Relaxed structures: P-3m1 Co2AlSi2(11-20) on Fm-3m MgO(100)

3 cells of Co2AlSi2(11-20) on 10 of MgO(100), with [1-100] along [01-3]; the film is strained by −1.6% and −3.7% in the plane and +1.8% along its normal. The learned potential PET-MAD placed the film on the substrate, for up to three pairs of terminations. DFT then relaxed up to 6 Å on each side of the interface, with the rest of the substrate held and the rest of the film rigid, and the same atoms of each slab alone.

The interface (18 Al, 36 Co, 90 Mg, 90 O and 36 Si atoms), relaxed in r2SCAN+rVV10:
270
Lattice="2.9591 5.9181 0 -11.8363 5.9181 0 0 0 43.2" pbc="T T F"
O -1.482 1.479 6.753
Mg -2.962 2.959 6.769
Mg -0.003 2.959 6.769
O -7.4 4.438 6.753
O -4.441 4.438 6.753
O -1.482 4.438 6.753
O 1.477 4.438 6.753
Mg -8.88 5.918 6.769
Mg -5.921 5.918 6.769
Mg -2.962 5.918 6.769
Mg -0.003 5.918 6.769
Mg 2.956 5.918 6.769
O -10.359 7.397 6.753
O -7.4 7.397 6.753
O -4.441 7.397 6.753
O -1.482 7.397 6.753
Mg -8.88 8.877 6.769
Mg -5.921 8.877 6.769
Mg -2.962 8.877 6.769
O -7.4 10.357 6.753
Mg -1.482 1.479 8.857
O -2.962 2.958 8.876
O -0.003 2.958 8.876
Mg -7.4 4.439 8.857
Mg -4.441 4.439 8.857
Mg -1.482 4.439 8.857
Mg 1.477 4.439 8.857
O -8.88 5.918 8.876
O -5.921 5.918 8.876
O -2.962 5.918 8.876
O -0.003 5.918 8.876
O 2.956 5.918 8.876
Mg -10.359 7.397 8.857
Mg -7.4 7.397 8.857
Mg -4.441 7.397 8.857
Mg -1.482 7.398 8.857
O -8.88 8.877 8.876
O -5.921 8.877 8.876
O -2.962 8.877 8.876
Mg -7.4 10.357 8.857
O -1.481 1.479 10.969
Mg -2.961 2.959 10.952
Mg -0.002 2.959 10.952
O -7.4 4.438 10.969
O -4.44 4.438 10.969
O -1.481 4.438 10.969
O 1.478 4.438 10.969
Mg -8.879 5.918 10.952
Mg -5.92 5.918 10.952
Mg -2.961 5.918 10.952
Mg -0.002 5.918 10.952
Mg 2.957 5.918 10.952
O -10.359 7.397 10.969
O -7.4 7.397 10.969
O -4.44 7.397 10.969
O -1.481 7.397 10.969
Mg -8.879 8.877 10.952
Mg -5.92 8.877 10.952
Mg -2.961 8.877 10.952
O -7.4 10.356 10.969
O 0 0 13.052
Mg -1.48 1.48 13.052
O -5.918 2.959 13.052
O -2.959 2.959 13.052
O 0 2.959 13.052
Mg -7.398 4.439 13.052
Mg -4.439 4.439 13.052
Mg -1.48 4.439 13.052
Mg 1.479 4.439 13.052
O -8.877 5.918 13.052
O -5.918 5.918 13.052
O -2.959 5.918 13.052
O 0 5.918 13.052
Mg -10.357 7.398 13.052
Mg -7.398 7.398 13.052
Mg -4.439 7.398 13.052
Mg -1.479 7.398 13.052
O -8.877 8.877 13.052
O -5.918 8.877 13.052
Mg -7.398 10.357 13.052
Mg 0 0 15.144
O -1.48 1.48 15.144
Mg -5.918 2.959 15.144
Mg -2.959 2.959 15.144
Mg 0 2.959 15.144
O -7.398 4.439 15.144
O -4.439 4.439 15.144
O -1.48 4.439 15.144
O 1.479 4.439 15.144
Mg -8.877 5.918 15.144
Mg -5.918 5.918 15.144
Mg -2.959 5.918 15.144
Mg 0 5.918 15.144
O -10.357 7.398 15.144
O -7.398 7.398 15.144
O -4.439 7.398 15.144
O -1.479 7.398 15.144
Mg -8.877 8.877 15.144
Mg -5.918 8.877 15.144
O -7.398 10.357 15.144
O 0 0 17.236
Mg -1.48 1.48 17.236
O -5.918 2.959 17.236
O -2.959 2.959 17.236
O 0 2.959 17.236
Mg -7.398 4.439 17.236
Mg -4.439 4.439 17.236
Mg -1.48 4.439 17.236
Mg 1.479 4.439 17.236
O -8.877 5.918 17.236
O -5.918 5.918 17.236
O -2.959 5.918 17.236
O 0 5.918 17.236
Mg -10.357 7.398 17.236
Mg -7.398 7.398 17.236
Mg -4.439 7.398 17.236
Mg -1.479 7.398 17.236
O -8.877 8.877 17.236
O -5.918 8.877 17.236
Mg -7.398 10.357 17.236
Mg 0.001 -0.001 19.337
O -1.487 1.486 19.337
Mg -2.955 2.955 19.336
Mg 0.001 2.963 19.337
O -7.389 4.434 19.34
O -4.439 4.439 19.325
O -1.489 4.443 19.34
O 1.477 4.441 19.33
Mg -8.878 5.915 19.337
Mg -5.923 5.922 19.336
Mg -2.954 5.923 19.339
Mg 0 5.917 19.343
O -10.357 7.398 19.329
O -7.391 7.392 19.337
O -4.433 7.394 19.349
O -1.485 7.401 19.349
Mg -8.878 8.878 19.337
Mg -5.918 8.878 19.343
Mg -2.964 8.873 19.339
O -7.395 10.354 19.33
Mg -1.473 1.473 21.435
O -0.006 2.964 21.418
Mg -4.439 4.439 21.356
Mg 1.486 4.442 21.437
O -8.872 5.913 21.417
O 0 5.925 21.435
O 2.957 5.915 21.422
Mg -10.357 7.397 21.429
Mg -7.405 7.404 21.435
O -8.877 8.88 21.422
O -5.918 8.87 21.435
Mg -7.404 10.353 21.436
O -5.891 2.98 21.477
O -2.982 2.986 21.465
Mg -7.396 4.43 21.451
Mg -1.481 4.447 21.451
O -5.895 5.891 21.465
O -2.986 5.897 21.477
Mg -4.438 7.395 21.464
Mg -1.481 7.401 21.464
O -1.458 1.471 23.53
Mg 0.034 2.966 23.502
O -7.386 4.447 23.516
O -1.491 4.431 23.516
O 1.483 4.436 23.538
Mg -8.912 5.911 23.502
O -10.357 7.398 23.491
O -7.42 7.405 23.529
O -4.46 7.372 23.521
O -1.458 7.424 23.52
O -7.402 10.359 23.533
Mg -2.892 2.901 23.568
Mg -11.821 5.923 23.561
Mg 0.019 5.903 23.563
Mg -5.986 5.976 23.567
Mg -2.897 5.962 23.639
Mg -3.021 8.834 23.641
Mg -8.891 8.871 23.56
Mg -5.938 8.893 23.563
O -4.437 4.441 24.083
Al -4.433 4.445 25.926
Al -0.462 2.463 26.422
Co 1.094 4.182 26.381
Al -8.4 6.431 26.421
Co -6.998 10.63 26.392
Si -0.912 5.159 26.501
Co 0.881 6.725 26.468
Si -4.805 7.158 26.522
Si -1.101 7.653 26.525
Co -6.785 8.088 26.474
Si -4.993 9.652 26.499
Co -2.861 6.125 26.619
Co -3.046 8.685 26.62
Si -8.791 9.098 26.619
Si -8.948 11.633 26.617
Si -2.352 2.167 28.402
Si 1.38 2.783 28.448
Co -4.27 3.198 28.432
Si -6.316 4.139 28.444
Si -2.548 4.753 28.443
Al 0.981 5.434 28.422
Co -4.593 5.694 28.432
Si -10.243 6.109 28.446
Si -6.511 6.726 28.404
Al -6.884 9.377 28.427
Co -0.342 1.184 28.474
Co -0.609 3.758 28.458
Co -8.252 5.136 28.46
Al -2.952 7.405 28.529
Co -8.522 7.709 28.475
Al -0.498 2.482 30.434
Co 1.128 4.142 30.414
Al -4.432 4.446 30.429
Si -0.887 5.124 30.423
Co -2.821 6.108 30.438
Al -8.366 6.412 30.435
Co 0.858 6.726 30.407
Si -4.843 7.077 30.423
Si -1.06 7.734 30.423
Co -6.762 8.085 30.409
Co -3.083 8.702 30.438
Si -8.777 9.068 30.437
Si -5.016 9.688 30.424
Co -7.032 10.669 30.416
Si -8.963 11.662 30.437
Co -0.349 1.178 32.392
Si -2.366 2.156 32.421
Si 1.394 2.794 32.419
Co -4.294 3.151 32.392
Co -0.624 3.769 32.393
Si -6.312 4.129 32.421
Si -2.551 4.766 32.419
Co -8.239 5.124 32.392
Al 0.994 5.432 32.398
Co -4.569 5.742 32.393
Si -10.257 6.102 32.421
Si -6.497 6.739 32.419
Al -2.952 7.405 32.398
Co -8.515 7.714 32.393
Al -6.897 9.377 32.398
Co 1.143 4.148 34.349
Co -2.802 6.12 34.349
Co 0.845 6.715 34.346
Co -6.747 8.093 34.349
Co -3.101 8.688 34.346
Co -7.046 10.661 34.346
Al -0.487 2.473 34.353
Al -4.433 4.446 34.353
Si -0.867 5.123 34.426
Si 2.857 5.743 34.429
Al -8.378 6.418 34.353
Si -4.813 7.095 34.426
Si -1.089 7.716 34.429
Si -8.758 9.068 34.426
Si -5.034 9.689 34.429
Co -0.383 1.201 36.296
Si -2.362 2.214 36.307
Co -4.329 3.174 36.296
Co -0.587 3.743 36.296
Si -6.307 4.186 36.307
Si -2.552 4.706 36.305
Co -8.274 5.147 36.296
Co -4.532 5.716 36.296
Si -10.253 6.159 36.307
Si -6.497 6.679 36.305
Co -8.478 7.689 36.296
Si -10.442 8.652 36.305
Al 0.985 5.437 36.506
Al -2.96 7.409 36.506
Al -6.905 9.382 36.506

The strained slab of P-3m1 Co2AlSi2(11-20) alone (18 Al, 36 Co and 36 Si atoms), relaxed in r2SCAN+rVV10:
90
Lattice="2.9591 5.9181 0 -11.8363 5.9181 0 0 0 24" pbc="T T F"
Al -0.475 2.481 6.909
Al -4.421 4.454 6.909
Al -8.366 6.427 6.909
Co 1.108 4.177 7.104
Si -0.88 5.172 7.095
Co -2.838 6.149 7.104
Co 0.901 6.704 7.104
Si -4.825 7.145 7.095
Si -1.056 7.681 7.094
Co -6.783 8.122 7.104
Co -3.044 8.677 7.104
Si -8.77 9.118 7.095
Si -5.002 9.654 7.094
Co -6.99 10.649 7.104
Si -8.947 11.627 7.094
Si -2.343 2.169 8.988
Si 1.394 2.794 8.989
Si -6.288 4.142 8.989
Si -2.552 4.766 8.989
Si -10.234 6.114 8.988
Si -6.497 6.739 8.989
Co -0.325 1.206 9.058
Co -4.271 3.178 9.058
Co -0.624 3.757 9.057
Co -8.216 5.151 9.058
Al 1.005 5.441 9.051
Co -4.569 5.73 9.057
Al -2.941 7.413 9.051
Co -8.515 7.703 9.057
Al -6.886 9.386 9.051
Al -0.475 2.481 11.016
Co 1.136 4.147 11.01
Al -4.421 4.454 11.016
Si -0.883 5.126 11.002
Co -2.81 6.12 11.01
Al -8.366 6.427 11.016
Co 0.874 6.733 11.011
Si -4.828 7.099 11.002
Si -1.053 7.728 11.002
Co -6.755 8.093 11.01
Co -3.072 8.706 11.011
Si -8.774 9.071 11.002
Si -4.998 9.7 11.002
Co -7.017 10.678 11.011
Si -8.944 11.673 11.002
Co -0.337 1.185 12.975
Si -2.355 2.164 13.003
Co -4.283 3.158 12.975
Co -0.612 3.776 12.975
Si -6.301 4.136 13.003
Si -2.54 4.774 13.002
Co -8.228 5.131 12.975
Al 1.005 5.439 12.981
Co -4.558 5.749 12.975
Si -10.246 6.109 13.003
Si -6.485 6.746 13.002
Al -2.94 7.412 12.981
Co -8.503 7.721 12.975
Si -10.431 8.719 13.002
Al -6.886 9.385 12.981
Al -0.476 2.48 14.936
Co 1.155 4.155 14.931
Al -4.421 4.453 14.936
Co -2.791 6.128 14.931
Al -8.367 6.426 14.936
Co 0.856 6.723 14.929
Co -6.736 8.1 14.931
Co -3.089 8.695 14.929
Co -7.035 10.668 14.929
Si -0.856 5.13 15.009
Si 2.868 5.751 15.012
Si -4.802 7.103 15.009
Si -1.077 7.723 15.012
Si -8.747 9.075 15.009
Si -5.023 9.696 15.012
Co -0.372 1.208 16.879
Si -2.351 2.221 16.89
Co -4.317 3.181 16.879
Co -0.576 3.75 16.879
Si -6.296 4.194 16.89
Si -2.54 4.713 16.888
Co -8.263 5.154 16.879
Co -4.521 5.723 16.879
Si -10.242 6.166 16.89
Si -6.486 6.686 16.888
Co -8.467 7.696 16.879
Si -10.431 8.659 16.888
Al 0.997 5.444 17.089
Al -2.949 7.417 17.089
Al -6.894 9.389 17.089
